Relaxed structures: R-3m Bi2Te3(0001) on P-3m1 BaMg2As2(0001)

1 cell of Bi2Te3(0001) on 1 of BaMg2As2(0001), with [2-1-10] along [11-20]; the film is strained by +1.7% and +1.7% in the plane and −2.1% along its normal. The learned potential PET-MAD placed the film on the substrate, for up to three pairs of terminations. DFT then relaxed up to 6 Å on each side of the interface, with the rest of the substrate held and the rest of the film rigid, and the same atoms of each slab alone.

The interface (6 As, 3 Ba, 6 Bi, 6 Mg and 9 Te atoms), relaxed in r2SCAN+rVV10:
30
Lattice="4.468 0 0 -2.234 3.8694 0 0 0 67.2" pbc="T T F"
Mg 2.23 1.292 7.595
As -0.003 2.58 8.171
Ba 0.002 0.005 10.368
As 2.234 1.29 12.474
Mg 0 2.58 13.273
Mg 2.234 1.29 15.17
As 0 2.58 15.968
Ba 0 0 18.086
As 2.234 1.29 20.203
Mg 0 2.58 21.002
Mg 2.234 1.29 22.899
As 0 2.58 23.697
Ba 2.234 3.868 25.835
As 2.232 1.289 27.972
Mg -0.001 2.578 28.634
Te -0.002 2.573 31.577
Bi 2.233 3.862 33.252
Te 2.23 1.286 35.233
Bi -0.007 2.576 37.261
Te 2.228 3.866 38.94
Te 2.228 1.286 41.889
Bi -0.007 2.576 43.568
Te 2.228 3.866 45.57
Bi 2.228 1.286 47.572
Te -0.006 2.576 49.252
Te 2.228 3.866 52.2
Bi 2.228 1.286 53.88
Te -0.008 2.581 55.881
Bi 4.461 0.004 57.916
Te 2.227 1.294 59.585

The strained slab of R-3m Bi2Te3(0001) alone (6 Bi and 9 Te atoms), relaxed in r2SCAN+rVV10:
15
Lattice="4.468 0 0 -2.234 3.8694 0 0 0 43.2" pbc="T T F"
Te 0.005 2.565 7.59
Bi 2.236 3.857 9.261
Te 2.238 1.276 11.273
Bi -0.004 2.568 13.29
Te 2.23 3.858 14.969
Te 2.23 1.279 17.918
Bi -0.004 2.568 19.597
Te 2.23 3.859 21.599
Bi 2.23 1.279 23.601
Te -0.004 2.568 25.28
Te 2.23 3.859 28.229
Bi 2.229 1.279 29.909
Te -0.006 2.574 31.91
Bi 2.229 3.866 33.945
Te 2.229 1.287 35.614
